Relaxed point defects in Ti2SnO6 (P-31m)

Each is one defect in a periodic cell, named by the atoms that it adds and removes. Nearby atoms may have rearranged, and its site needn't be the most stable one. Unless it was free, the lattice is the bulk crystal's, which may come from another functional.

N in place of one O atom (NO47Sn8Ti16, charge +3), loosely relaxed in r2SCAN:
72
Lattice="-10.0247 0 0 -5.0123 8.6816 0 -2.5062 4.3408 -8.8974" pbc="T T T"
Ti -12.501 7.202 -8.857
Ti -12.417 10.076 -8.852
Ti -7.404 7.287 -8.837
Ti -7.495 10.164 -8.837
O -5.675 4.343 -7.887
O -8.32 5.831 -7.911
O -13.323 11.525 -7.911
O -13.352 5.814 -7.834
O -10.826 7.084 -7.829
O -5.82 7.206 -7.837
O -13.278 8.676 -7.837
O -8.275 8.688 -7.833
O -10.833 10.156 -7.849
O -15.837 10.283 -7.821
O -8.344 11.551 -7.83
N -10.474 4.307 -7.203
Sn -7.355 4.34 -6.826
Sn -10.033 8.635 -6.674
Sn -15.032 8.731 -6.674
Sn -2.636 4.339 -6.548
O -9.707 4.336 -6.238
O -6.707 2.887 -5.516
O -4.319 4.34 -5.465
O -6.703 5.795 -5.522
O -9.224 7.118 -5.504
O -4.205 7.208 -5.498
O -11.785 8.695 -5.51
O -6.764 8.673 -5.513
O -9.218 10.157 -5.505
O -14.237 10.252 -5.5
O -1.705 2.827 -5.402
O -11.731 5.86 -5.412
Ti -7.545 7.195 -4.509
Ti -12.649 7.3 -4.496
Ti -7.637 10.068 -4.504
Ti -12.564 10.169 -4.488
Ti -5.061 2.894 -4.398
Ti -5.052 5.785 -4.387
Ti -10.169 2.75 -4.257
Ti -10.182 5.935 -4.267
O -8.436 2.934 -3.466
O -8.442 5.754 -3.486
O -3.424 2.812 -3.387
O -10.832 4.342 -3.392
O -5.816 4.342 -3.374
O -3.414 5.859 -3.38
O -5.927 7.174 -3.397
O -8.337 8.628 -3.422
O -13.361 8.736 -3.413
O -10.938 10.181 -3.402
O -10.939 7.26 -3.335
O -5.927 10.112 -3.328
Sn -2.545 4.303 -2.247
Sn -7.536 4.386 -2.246
Sn -4.992 8.627 -2.201
Sn -9.976 8.735 -2.201
O -4.097 1.531 -1.053
O -11.612 2.849 -1.053
O -6.604 2.9 -1.102
O -11.616 5.777 -1.097
O -6.598 5.844 -1.059
O -9.119 7.169 -1.065
O -11.711 8.687 -1.073
O -6.708 8.68 -1.078
O -9.105 1.406 -0.982
O -9.185 4.292 -1.023
O -4.18 4.391 -1.009
O -14.108 7.263 -0.967
Ti -7.384 1.565 -0.185
Ti -12.377 7.126 -0.176
Ti -2.445 1.452 -0.055
Ti -7.471 7.234 -0.07

N in place of one O atom (NO47Sn8Ti16, atomic moments summing to 0.7 μB), loosely relaxed in r2SCAN:
72
Lattice="-10.0247 0 0 -5.0123 8.6816 0 -2.5062 4.3408 -8.8974" pbc="T T T"
Ti -12.531 7.238 -8.858
Ti -7.522 10.123 -8.868
Ti -10.02 11.577 -8.891
O -5.801 4.341 -7.853
O -8.379 5.829 -7.864
O -10.877 7.212 -7.86
O -5.875 7.189 -7.851
O -5.861 10.148 -7.862
O -10.886 10.171 -7.854
O -13.392 11.532 -7.862
N -10.815 4.342 -7.821
O -3.383 5.845 -7.836
O -13.305 8.677 -7.842
O -8.295 8.686 -7.841
O -8.397 11.516 -7.833
Sn -7.527 4.34 -6.684
Sn -10.03 8.685 -6.677
Sn -5.011 8.677 -6.678
Sn -2.528 4.34 -6.648
O -1.658 2.834 -5.475
O -6.663 2.854 -5.501
O -9.281 4.338 -5.548
O -4.232 4.341 -5.495
O -11.685 5.847 -5.476
O -6.659 5.829 -5.505
O -9.168 7.193 -5.503
O -4.157 7.195 -5.492
O -11.753 8.684 -5.497
O -6.735 8.677 -5.501
O -14.179 10.172 -5.503
O -9.168 10.167 -5.497
Ti -10.04 5.79 -4.456
Ti -7.522 7.227 -4.462
Ti -12.537 10.134 -4.457
Ti -7.524 10.118 -4.451
Ti -10.03 2.891 -4.447
Ti -5.017 2.89 -4.444
Ti -5.015 5.788 -4.444
Ti -12.537 7.244 -4.436
O -3.377 2.839 -3.394
O -8.383 2.861 -3.405
O -10.81 4.338 -3.405
O -5.797 4.341 -3.404
O -8.385 5.82 -3.418
O -3.374 5.834 -3.387
O -10.882 7.191 -3.401
O -5.88 7.185 -3.396
O -13.322 8.691 -3.395
O -8.3 8.669 -3.397
O -10.889 10.173 -3.404
O -5.873 10.169 -3.397
Sn -2.506 4.324 -2.228
Sn -7.518 4.358 -2.229
Sn -10.014 8.682 -2.234
Sn -5.022 8.679 -2.225
O -4.148 1.498 -1.06
O -6.633 2.886 -1.072
O -9.238 4.333 -1.056
O -4.227 4.35 -1.054
O -11.643 5.799 -1.075
O -6.647 5.841 -1.053
O -9.16 7.185 -1.059
O -11.733 8.681 -1.079
O -9.159 1.455 -1.021
O -11.661 2.844 -1.049
O -14.173 7.232 -1.013
O -6.733 8.682 -1.046
Ti -7.498 1.466 -0.054
Ti -2.506 1.448 -0.004
Ti -5.003 2.899 -0.015
Ti -10.013 5.781 -0.029
Ti -12.507 7.208 -0.04

N in place of one O atom (NO47Sn8Ti16, charge +2, atomic moments summing to 0.7 μB), loosely relaxed in r2SCAN:
72
Lattice="-10.0247 0 0 -5.0123 8.6816 0 -2.5062 4.3408 -8.8974" pbc="T T T"
Ti -12.504 7.209 -8.85
Ti -7.43 7.28 -8.873
Ti -12.443 10.086 -8.881
Ti -7.494 10.154 -8.837
O -5.726 4.343 -7.88
O -8.31 5.855 -7.892
O -10.845 10.162 -7.853
O -13.317 11.507 -7.887
O -13.366 5.818 -7.83
O -10.848 7.152 -7.831
O -5.832 7.2 -7.846
O -13.283 8.672 -7.839
O -8.277 8.692 -7.837
O -15.859 10.21 -7.826
O -8.358 11.546 -7.826
N -10.444 4.333 -7.237
Sn -7.425 4.345 -6.784
Sn -15.033 8.703 -6.672
Sn -10.029 8.661 -6.673
Sn -2.558 4.34 -6.581
O -9.662 4.347 -6.16
O -6.69 2.886 -5.513
O -4.266 4.342 -5.467
O -6.683 5.801 -5.516
O -9.2 7.165 -5.501
O -4.192 7.205 -5.488
O -11.775 8.699 -5.497
O -6.756 8.666 -5.499
O -14.212 10.203 -5.497
O -9.204 10.161 -5.495
O -1.703 2.805 -5.42
O -11.732 5.881 -5.424
Ti -7.536 7.195 -4.493
Ti -12.627 7.299 -4.469
Ti -7.615 10.067 -4.476
Ti -12.552 10.173 -4.483
Ti -5.039 2.9 -4.41
Ti -5.035 5.78 -4.402
Ti -10.146 2.775 -4.336
Ti -10.155 5.906 -4.345
O -8.429 2.937 -3.478
O -8.43 5.74 -3.501
O -3.406 2.818 -3.382
O -10.826 4.343 -3.415
O -5.809 4.34 -3.378
O -3.403 5.863 -3.369
O -10.915 7.228 -3.357
O -5.907 7.175 -3.389
O -8.326 8.631 -3.401
O -13.342 8.733 -3.39
O -5.899 10.138 -3.351
O -10.922 10.182 -3.397
Sn -2.523 4.318 -2.239
Sn -7.531 4.368 -2.238
Sn -4.991 8.642 -2.196
Sn -9.998 8.719 -2.2
O -4.109 1.524 -1.058
O -11.625 2.85 -1.053
O -6.626 2.874 -1.074
O -11.634 5.806 -1.068
O -6.615 5.841 -1.058
O -9.127 7.17 -1.068
O -6.711 8.682 -1.067
O -9.11 1.401 -0.954
O -9.207 4.3 -1.045
O -4.197 4.384 -1.034
O -11.718 8.682 -1.043
O -14.116 7.278 -0.937
Ti -7.411 1.532 -0.089
Ti -12.407 7.154 -0.079
Ti -2.459 1.449 -0.034
Ti -7.478 7.235 -0.044

N in place of one O atom (NO119Sn20Ti40, charge -1), loosely relaxed in r2SCAN:
180
Lattice="-5.0123 8.6816 -8.8974 10.0247 0 -8.8974 -12.5308 -4.3408 -4.4487" pbc="T T T"
N -5.793 4.341 -21.186
Sn -7.507 4.339 -20.03
O -9.225 4.34 -18.85
O -6.66 2.837 -18.821
O -4.225 4.34 -18.83
O -1.648 5.828 -18.839
O 0.856 7.186 -18.844
Ti -5.018 2.891 -17.791
Ti -5.021 5.786 -17.791
Ti 0.002 5.787 -17.794
Ti 2.514 7.229 -17.791
O -10.811 4.341 -16.752
O -3.291 -0.003 -16.745
O -5.872 1.486 -16.734
O -8.383 2.849 -16.739
O -3.364 2.844 -16.74
O -5.801 4.338 -16.736
O -0.785 4.336 -16.743
O -3.367 5.832 -16.736
O 1.639 5.826 -16.742
O -0.862 7.188 -16.741
O 4.131 7.168 -16.74
Sn -5.01 -0.001 -15.567
Sn -12.535 4.343 -15.571
Sn -7.526 4.343 -15.563
Sn -2.506 4.34 -15.569
Sn 2.511 4.338 -15.573
O -4.16 -1.487 -14.399
O -6.734 -0.002 -14.397
O -1.727 0.016 -14.408
O -9.159 1.489 -14.403
O -4.153 1.497 -14.4
O 0.866 1.499 -14.401
O -11.665 2.851 -14.409
O -6.657 2.851 -14.397
O -1.642 2.854 -14.397
O 3.371 2.852 -14.394
O -14.237 4.341 -14.396
O -9.24 4.341 -14.391
O -4.227 4.344 -14.398
O 0.79 4.343 -14.4
O -6.657 5.833 -14.396
O -1.643 5.833 -14.397
O 3.368 5.826 -14.393
O -4.15 7.194 -14.394
O 0.866 7.191 -14.4
Ti -2.49 -1.457 -13.355
Ti -5.006 -2.891 -13.347
Ti -7.523 1.447 -13.349
Ti -2.504 1.441 -13.348
Ti 2.51 1.439 -13.343
Ti -10.04 2.884 -13.344
Ti -5.009 2.895 -13.347
Ti 0.004 2.894 -13.348
Ti 5.012 2.892 -13.342
Ti -15.058 2.954 -13.287
Ti -10.041 5.797 -13.342
Ti -5.012 5.791 -13.343
Ti 0.003 5.786 -13.345
Ti 5.014 5.784 -13.34
Ti -2.503 7.236 -13.343
Ti 2.511 7.234 -13.349
O -3.387 -2.83 -12.293
O -5.878 -1.489 -12.296
O -0.866 -1.463 -12.303
O -8.304 -0.002 -12.299
O -3.295 0.009 -12.302
O 1.728 0.012 -12.288
O -10.881 1.485 -12.307
O -5.873 1.491 -12.299
O -0.859 1.496 -12.296
O 4.155 1.495 -12.289
O -13.362 2.837 -12.288
O -8.379 2.848 -12.297
O 6.661 2.85 -12.293
O -3.365 2.856 -12.298
O 1.648 2.853 -12.297
O -10.81 4.339 -12.294
O -5.799 4.342 -12.298
O -0.78 4.341 -12.302
O 4.227 4.336 -12.288
O -8.38 5.832 -12.296
O -3.365 5.831 -12.301
O 1.647 5.832 -12.297
O -5.872 7.194 -12.297
O -0.857 7.193 -12.301
Sn -10.03 0.007 -11.13
Sn -5.006 0.001 -11.127
Sn 0.001 0.002 -11.122
Sn 5.006 -0.009 -11.125
Sn -12.531 4.341 -11.12
Sn -7.522 4.339 -11.125
Sn -2.503 4.342 -11.12
Sn 2.504 4.339 -11.119
O -6.655 -2.852 -9.954
O -9.165 -1.488 -9.954
O -6.731 -0.001 -9.957
O -9.165 1.491 -9.952
O -6.659 2.845 -9.956
O -4.234 4.325 -9.958
O -1.624 5.796 -9.961
O -4.169 7.163 -9.967
O -1.649 -2.841 -9.923
O -4.151 -1.489 -9.947
O 0.858 -1.493 -9.943
O -11.747 0 -9.948
O -1.721 0 -9.944
O 3.29 -0.005 -9.942
O -14.179 1.49 -9.945
O -4.151 1.486 -9.947
O 0.861 1.486 -9.944
O 5.866 1.486 -9.949
O -11.669 2.848 -9.945
O -1.643 2.842 -9.949
O 3.365 2.846 -9.946
O -9.243 4.338 -9.949
O 0.794 4.329 -9.945
O -6.668 5.823 -9.95
Ti -10.023 -2.891 -8.899
Ti -5.011 -2.894 -8.903
Ti 2.501 -1.452 -8.892
Ti -12.529 -1.447 -8.896
Ti -7.518 -1.446 -8.905
Ti -2.506 -1.444 -8.891
Ti -12.533 1.445 -8.898
Ti -7.515 1.445 -8.905
Ti -2.506 1.448 -8.897
Ti 2.504 1.444 -8.895
Ti -10.024 2.891 -8.896
Ti -5.015 2.9 -8.897
Ti 0.002 2.902 -8.892
Ti 5.014 2.889 -8.9
Ti -5 5.795 -8.909
Ti -0.045 5.796 -8.929
O -8.377 -2.849 -7.856
O -10.882 -1.488 -7.853
O -5.874 -1.491 -7.853
O -8.301 0.001 -7.858
O 6.73 -0.002 -7.851
O -5.875 1.486 -7.851
O -5.803 4.329 -7.851
O -3.374 5.805 -7.854
O -3.374 -2.849 -7.843
O -0.862 -1.489 -7.836
O -3.293 0.003 -7.84
O 1.72 -0.003 -7.842
O -10.882 1.486 -7.848
O -0.862 1.489 -7.844
O 4.151 1.488 -7.845
O -8.377 2.847 -7.849
O -3.368 2.846 -7.845
O 1.648 2.842 -7.84
O -0.78 4.33 -7.84
Sn -10.019 -0.003 -6.669
Sn -5.013 -0.001 -6.671
Sn -0.002 0.001 -6.671
Sn 5.014 -0.003 -6.676
Sn -2.506 4.339 -6.674
O -11.685 -2.824 -5.517
O -6.652 -2.849 -5.512
O -9.14 -1.456 -5.512
O -4.146 -1.49 -5.503
O -6.723 0.012 -5.498
O -1.721 0.002 -5.496
O 3.293 0.001 -5.502
O -4.15 1.491 -5.496
O 0.86 1.49 -5.499
O -1.645 2.849 -5.498
O -4.225 4.339 -5.493
Ti -7.561 -1.454 -4.477
Ti -10.041 -2.956 -4.389
Ti -2.511 -1.448 -4.445
Ti -2.505 1.447 -4.444
O -8.347 -2.836 -3.389
O -5.867 -1.485 -3.407
O -3.29 0 -3.394
O 1.725 0.002 -3.399
O -0.859 1.489 -3.398
Sn 0.009 0 -2.217
O -1.718 -0.001 -1.048

Cu in place of one Ti atom (CuO48Sn8Ti15, charge -3), loosely relaxed in r2SCAN:
72
Lattice="-10.0247 0 0 -5.0123 8.6816 0 -2.5062 4.3408 -8.8974" pbc="T T T"
O -5.799 4.349 -7.851
O -8.382 5.825 -7.851
O -13.382 11.529 -7.853
O -10.799 4.33 -7.835
O -3.392 5.723 -7.781
O -10.781 7.213 -7.782
O -5.88 7.193 -7.837
O -8.27 8.679 -7.844
O -13.388 8.765 -7.774
O -15.912 10.199 -7.84
O -10.878 10.181 -7.839
O -8.39 11.504 -7.84
Sn -7.521 4.336 -6.725
Sn -2.498 4.298 -6.692
Sn -9.991 8.7 -6.697
Sn -5.044 8.705 -6.69
O -11.668 2.847 -5.483
O -6.665 2.853 -5.501
O -9.233 4.337 -5.495
O -4.232 4.324 -5.485
O -11.662 5.817 -5.5
O -6.657 5.827 -5.509
O -9.152 7.198 -5.478
O -4.161 7.195 -5.5
O -11.735 8.687 -5.503
O -6.738 8.687 -5.499
O -14.187 10.186 -5.473
O -9.16 10.168 -5.495
Ti -5.029 2.882 -4.451
Ti -10.015 5.791 -4.451
Ti -5.003 5.779 -4.486
Ti -12.513 7.237 -4.487
Ti -7.519 7.231 -4.451
Ti -12.544 10.118 -4.451
Ti -10.012 2.904 -4.413
Ti -7.519 10.136 -4.416
O -3.381 2.85 -3.417
O -8.366 2.853 -3.399
O -5.796 4.342 -3.405
O -10.815 4.351 -3.401
O -8.364 5.834 -3.424
O -3.366 5.831 -3.419
O -10.882 7.195 -3.407
O -5.869 7.179 -3.404
O -13.307 8.661 -3.429
O -8.305 8.681 -3.393
O -10.884 10.16 -3.401
O -5.872 10.157 -3.402
Sn -7.484 4.356 -2.205
Sn -2.536 4.365 -2.21
Sn -5.007 8.637 -2.214
Sn -10.028 8.676 -2.176
O -9.126 1.382 -1.129
O -4.143 1.482 -1.052
O -6.643 2.849 -1.063
O -1.749 2.877 -1.121
O -4.254 4.342 -1.062
O -9.166 4.416 -1.12
O -11.673 5.842 -1.067
O -6.641 5.859 -1.058
O -14.158 7.162 -1.061
O -6.733 8.671 -1.066
O -9.17 7.188 -1.05
O -11.742 8.689 -1.049
Ti -7.68 1.536 -0.007
Ti -2.342 1.538 -0.002
Ti -5.006 2.818 -0.002
Cu -10.026 2.893 0
Ti -10.026 5.601 0.001
Ti -5.015 5.78 -0.003
Ti -12.472 7.266 -0.003
Ti -7.576 7.272 -0.001

Cu in place of one Ti atom (CuO48Sn8Ti15, charge -1, atomic moments summing to 1.9 μB), loosely relaxed in r2SCAN:
72
Lattice="-10.0247 0 0 -5.0123 8.6816 0 -2.5062 4.3408 -8.8974" pbc="T T T"
O -5.787 4.35 -7.85
O -8.386 5.829 -7.852
O -15.896 10.176 -7.851
O -13.385 11.519 -7.852
O -10.799 4.334 -7.839
O -3.371 5.807 -7.831
O -10.861 7.195 -7.831
O -5.881 7.188 -7.84
O -13.328 8.7 -7.83
O -8.295 8.68 -7.848
O -10.88 10.18 -7.841
O -8.381 11.526 -7.849
Sn -12.522 4.333 -6.689
Sn -7.517 4.337 -6.709
Sn -10.021 8.687 -6.691
Sn -5.018 8.679 -6.69
O -1.645 2.85 -5.497
O -6.658 2.853 -5.498
O -9.235 4.338 -5.501
O -4.224 4.337 -5.499
O -11.666 5.828 -5.496
O -6.658 5.826 -5.502
O -9.163 7.195 -5.496
O -4.155 7.192 -5.495
O -11.743 8.682 -5.497
O -6.734 8.68 -5.5
O -14.177 10.17 -5.498
O -9.162 10.171 -5.5
Ti -5.014 2.89 -4.45
Ti -10.021 5.787 -4.451
Ti -5.01 5.784 -4.461
Ti -12.524 7.234 -4.455
Ti -7.517 7.232 -4.452
Ti -12.534 10.123 -4.451
Ti -10.019 2.895 -4.447
Ti -7.518 10.128 -4.441
O -8.375 2.848 -3.405
O -3.365 2.85 -3.403
O -10.808 4.341 -3.406
O -5.795 4.339 -3.402
O -8.373 5.827 -3.406
O -3.364 5.828 -3.405
O -10.882 7.192 -3.401
O -5.872 7.187 -3.402
O -13.315 8.677 -3.404
O -8.305 8.679 -3.4
O -10.881 10.166 -3.403
O -5.871 10.165 -3.407
Sn -12.53 4.346 -2.213
Sn -7.51 4.337 -2.211
Sn -10.024 8.68 -2.193
Sn -5.015 8.673 -2.213
O -9.154 1.467 -1.072
O -4.137 1.491 -1.053
O -6.646 2.848 -1.06
O -1.667 2.855 -1.069
O -4.231 4.34 -1.054
O -9.222 4.356 -1.071
O -11.67 5.841 -1.064
O -6.654 5.837 -1.053
O -14.171 7.188 -1.051
O -6.738 8.675 -1.062
O -9.168 7.182 -1.049
O -11.751 8.691 -1.05
Ti -7.595 1.487 -0.002
Ti -2.428 1.488 0
Cu -10.023 2.894 -0.001
Ti -5.01 2.853 -0.003
Ti -10.023 5.701 -0.005
Ti -5.013 5.779 -0.002
Ti -12.503 7.248 -0.004
Ti -7.542 7.25 0

Cu in place of one Ti atom (CuO48Sn8Ti15, charge +1), loosely relaxed in r2SCAN:
72
Lattice="-10.0247 0 0 -5.0123 8.6816 0 -2.5062 4.3408 -8.8974" pbc="T T T"
Ti -10.029 5.794 -8.889
Ti -7.522 10.125 -8.893
O -10.8 4.34 -7.853
O -5.783 4.353 -7.857
O -8.393 5.83 -7.862
O -13.369 5.875 -7.863
O -10.927 7.195 -7.861
O -5.876 7.182 -7.86
O -13.294 8.65 -7.864
O -8.312 8.68 -7.859
O -10.89 10.178 -7.862
O -5.867 10.158 -7.866
O -13.39 11.512 -7.859
O -8.377 11.539 -7.86
Sn -12.503 4.338 -6.672
Sn -7.517 4.339 -6.677
Sn -10.035 8.709 -6.672
Sn -5.03 8.659 -6.673
O -11.664 2.842 -5.512
O -6.651 2.854 -5.507
O -9.241 4.339 -5.513
O -4.213 4.35 -5.522
O -11.668 5.84 -5.506
O -6.66 5.831 -5.509
O -9.177 7.194 -5.521
O -4.152 7.191 -5.504
O -11.754 8.685 -5.509
O -6.746 8.674 -5.509
O -14.172 10.162 -5.526
O -9.158 10.185 -5.51
Ti -10.021 2.891 -4.472
Ti -5.006 2.897 -4.466
Ti -10.025 5.786 -4.457
Ti -5.015 5.79 -4.452
Ti -12.531 7.24 -4.455
Ti -7.526 7.23 -4.465
Ti -12.533 10.127 -4.456
Ti -7.516 10.126 -4.458
O -8.381 2.841 -3.412
O -3.351 2.857 -3.397
O -10.801 4.338 -3.414
O -5.783 4.338 -3.409
O -13.394 5.84 -3.409
O -8.383 5.819 -3.398
O -10.887 7.19 -3.407
O -5.885 7.184 -3.411
O -13.321 8.69 -3.394
O -8.304 8.679 -3.411
O -10.879 10.177 -3.414
O -5.874 10.172 -3.414
Sn -7.503 4.317 -2.248
Sn -12.516 4.364 -2.247
Sn -10.026 8.684 -2.245
Sn -5.039 8.679 -2.246
O -9.177 1.523 -1.053
O -4.134 1.495 -1.064
O -11.619 2.847 -1.053
O -6.655 2.844 -1.058
O -9.261 4.302 -1.056
O -4.219 4.337 -1.061
O -11.666 5.839 -1.065
O -6.664 5.824 -1.061
O -9.172 7.179 -1.058
O -4.159 7.203 -1.054
O -11.762 8.694 -1.061
O -6.742 8.682 -1.06
Ti -2.504 1.444 -0.003
Cu -10.023 2.893 -0.009
Ti -5.008 2.904 -0.027
Ti -10.026 5.782 -0.014
Ti -12.543 7.231 -0.021
Ti -7.51 7.227 -0.019

Cu in place of one Ti atom (CuO48Sn8Ti15, charge -2, atomic moments summing to 1 μB), loosely relaxed in r2SCAN:
72
Lattice="-10.0247 0 0 -5.0123 8.6816 0 -2.5062 4.3408 -8.8974" pbc="T T T"
Ti -10.129 5.862 -8.86
O -5.79 4.344 -7.855
O -8.362 5.818 -7.85
O -15.893 10.181 -7.851
O -10.796 4.329 -7.83
O -3.375 5.781 -7.83
O -10.723 7.188 -7.757
O -5.879 7.188 -7.841
O -13.346 8.697 -7.832
O -8.261 8.685 -7.839
O -10.873 10.177 -7.839
O -13.379 11.513 -7.85
O -8.382 11.521 -7.848
Sn -7.508 4.331 -6.719
Sn -2.505 4.326 -6.701
Sn -9.98 8.704 -6.683
Sn -5.023 8.686 -6.704
O -11.666 2.854 -5.493
O -6.658 2.852 -5.502
O -9.225 4.341 -5.499
O -4.228 4.338 -5.499
O -11.661 5.823 -5.498
O -6.655 5.829 -5.499
O -14.177 7.196 -5.503
O -9.141 7.199 -5.466
O -11.733 8.688 -5.502
O -6.727 8.683 -5.492
O -14.178 10.173 -5.494
O -9.152 10.176 -5.498
Ti -10.007 5.789 -4.451
Ti -5.007 5.786 -4.478
Ti -12.509 7.239 -4.48
Ti -12.539 10.124 -4.455
Ti -10.016 2.905 -4.441
Ti -5.023 2.89 -4.447
Ti -7.506 7.237 -4.438
Ti -7.511 10.134 -4.427
O -8.368 2.85 -3.405
O -3.377 2.858 -3.429
O -10.807 4.347 -3.407
O -5.796 4.341 -3.406
O -13.389 5.838 -3.419
O -8.363 5.824 -3.403
O -10.881 7.191 -3.407
O -5.857 7.189 -3.401
O -13.305 8.673 -3.417
O -8.299 8.687 -3.393
O -15.886 10.165 -3.407
O -10.878 10.163 -3.409
Sn -7.501 4.339 -2.195
Sn -2.533 4.37 -2.225
Sn -15.018 8.668 -2.203
Sn -10.03 8.671 -2.184
O -9.139 1.445 -1.076
O -4.155 1.476 -1.055
O -6.637 2.846 -1.061
O -1.797 2.85 -1.147
O -4.252 4.347 -1.067
O -9.2 4.352 -1.07
O -11.666 5.84 -1.069
O -6.649 5.84 -1.053
O -14.158 7.181 -1.056
O -9.165 7.175 -1.055
O -6.729 8.669 -1.072
O -11.743 8.686 -1.048
Ti -2.391 1.526 -0.041
Ti -5.004 2.838 -0.005
Cu -10.019 2.862 -0.002
Ti -10.017 5.645 -0.001
Ti -5.011 5.781 -0.005
Ti -12.479 7.26 -0.01
Ti -7.56 7.267 0.001

Cu in place of one Ti atom (CuO120Sn20Ti39, atomic moments summing to 0.9 μB), relaxed in r2SCAN:
180
Lattice="-5.0123 8.6816 -8.8974 10.0247 0 -8.8974 -12.5308 -4.3408 -4.4487" pbc="T T T"
O -5.799 4.344 -21.194
Sn -7.508 4.334 -20.012
O -6.655 2.847 -18.843
O -9.238 4.334 -18.835
O -4.23 4.343 -18.845
O -1.647 5.834 -18.848
O 0.859 7.193 -18.842
Ti -7.516 1.446 -17.79
Ti -5.008 2.893 -17.794
Ti -5.014 5.789 -17.795
Ti 0 5.789 -17.795
Ti 2.507 7.233 -17.792
O -3.286 0.006 -16.757
O -5.868 1.491 -16.745
O -8.377 2.848 -16.74
O -3.362 2.852 -16.749
O -10.814 4.337 -16.74
O -5.794 4.34 -16.742
O -0.785 4.341 -16.748
O -3.366 5.837 -16.748
O 1.642 5.828 -16.743
O -0.867 7.192 -16.748
O 4.15 7.181 -16.739
Sn -4.991 0.009 -15.572
Sn -12.54 4.345 -15.566
Sn -7.514 4.337 -15.563
Sn -2.504 4.345 -15.573
Sn 2.506 4.338 -15.57
O -4.105 -1.492 -14.382
O -6.713 -0.006 -14.398
O -1.698 0.038 -14.438
O -9.159 1.488 -14.396
O -4.146 1.495 -14.406
O 0.871 1.499 -14.398
O -6.65 2.846 -14.393
O -1.641 2.849 -14.403
O -11.672 2.854 -14.398
O 3.372 2.852 -14.39
O -9.24 4.343 -14.393
O -4.218 4.338 -14.389
O 0.786 4.345 -14.394
O -14.276 4.362 -14.403
O -6.655 5.829 -14.392
O -1.648 5.836 -14.391
O 3.368 5.827 -14.391
O -4.152 7.19 -14.39
O 0.861 7.19 -14.393
Cu -2.516 -1.437 -13.351
Ti -2.484 1.408 -13.388
Ti -15.04 2.905 -13.351
Ti -4.965 -2.892 -13.301
Ti -7.511 1.441 -13.348
Ti 2.507 1.448 -13.341
Ti -10.024 2.892 -13.348
Ti -4.997 2.886 -13.34
Ti 0.002 2.895 -13.345
Ti 5.015 2.895 -13.337
Ti -10.03 5.791 -13.341
Ti -5.012 5.785 -13.34
Ti 0 5.79 -13.342
Ti -2.51 7.236 -13.334
Ti 2.506 7.231 -13.341
O -3.385 -2.887 -12.257
O -5.871 -1.496 -12.287
O -0.912 -1.482 -12.305
O -8.295 -0.005 -12.302
O -3.271 -0.032 -12.312
O 1.704 0.001 -12.293
O -10.886 1.49 -12.3
O -5.861 1.478 -12.295
O -0.859 1.504 -12.294
O 4.155 1.492 -12.29
O -8.376 2.847 -12.299
O -3.358 2.824 -12.295
O -13.393 2.862 -12.306
O 1.648 2.852 -12.293
O 6.67 2.854 -12.283
O -10.814 4.34 -12.297
O -5.793 4.335 -12.294
O -0.788 4.343 -12.297
O 4.232 4.341 -12.29
O -8.381 5.832 -12.294
O -3.367 5.828 -12.29
O 1.644 5.829 -12.291
O -5.877 7.189 -12.295
O -0.863 7.194 -12.291
Sn -10.016 0.001 -11.129
Sn -5.008 -0.018 -11.121
Sn -0.021 0.02 -11.123
Sn 5.022 0.005 -11.118
Sn -12.538 4.35 -11.127
Sn -7.516 4.34 -11.125
Sn -2.508 4.328 -11.124
Sn 2.508 4.339 -11.118
O -9.161 -1.493 -9.954
O 0.847 -1.483 -9.961
O -11.741 0.001 -9.956
O -14.174 1.495 -9.954
O -9.159 1.491 -9.954
O -4.147 1.48 -9.956
O -6.654 2.848 -9.953
O -11.669 2.857 -9.956
O -9.238 4.344 -9.951
O -6.656 -2.857 -9.947
O -1.643 -2.853 -9.937
O -4.154 -1.497 -9.938
O -6.73 -0.005 -9.948
O -1.727 0.001 -9.942
O 3.294 0.003 -9.95
O 0.861 1.496 -9.944
O 5.903 1.495 -9.948
O -1.645 2.847 -9.941
O 3.375 2.849 -9.949
O -4.226 4.339 -9.947
O 0.784 4.342 -9.947
O -6.657 5.828 -9.947
O -1.65 5.833 -9.949
O -4.159 7.204 -9.948
Ti -5.012 -2.902 -8.89
Ti -7.517 -1.453 -8.903
Ti -2.51 -1.452 -8.893
Ti -12.528 -1.443 -8.903
Ti 2.502 -1.443 -8.907
Ti -7.515 1.446 -8.904
Ti -2.505 1.444 -8.888
Ti -12.524 1.451 -8.909
Ti 2.51 1.451 -8.899
Ti -10.023 2.895 -8.905
Ti -5.012 2.892 -8.901
Ti 0 2.897 -8.892
Ti 5.029 2.881 -8.905
Ti -5.012 5.79 -8.897
Ti -0.004 5.792 -8.902
O -10.881 -1.488 -7.861
O -8.299 -0.001 -7.853
O 1.721 0.002 -7.852
O -10.88 1.492 -7.859
O 4.16 1.484 -7.853
O -8.377 2.85 -7.852
O -3.367 5.836 -7.85
O -3.366 -2.855 -7.84
O -8.382 -2.849 -7.848
O -5.877 -1.495 -7.843
O -0.862 -1.49 -7.845
O -3.294 -0.001 -7.841
O 6.738 -0.002 -7.84
O -5.871 1.488 -7.85
O -0.859 1.489 -7.844
O -3.369 2.85 -7.848
O 1.65 2.852 -7.849
O -5.796 4.337 -7.85
O -0.787 4.346 -7.848
Sn -10.012 -0.002 -6.681
Sn -5.017 0 -6.669
Sn 0.002 -0.004 -6.673
Sn 5.009 -0.005 -6.671
Sn -2.509 4.345 -6.676
O -6.668 -2.853 -5.489
O -11.699 -2.814 -5.497
O -9.165 -1.488 -5.5
O -4.155 -1.491 -5.497
O -6.737 0 -5.493
O -1.719 -0.001 -5.497
O 3.288 -0.003 -5.494
O -4.151 1.493 -5.494
O 0.859 1.489 -5.501
O -1.646 2.853 -5.504
O -4.225 4.339 -5.494
Ti -10.071 -2.869 -4.453
Ti -2.502 1.45 -4.452
Ti -7.531 -1.449 -4.444
Ti -2.509 -1.448 -4.449
Ti 2.504 1.449 -4.45
O -8.412 -2.839 -3.393
O -5.878 -1.488 -3.396
O -3.287 0.002 -3.401
O 1.709 0.009 -3.387
O -0.863 1.498 -3.401
Sn -0.025 0.009 -2.221
O -1.73 -0.01 -1.049
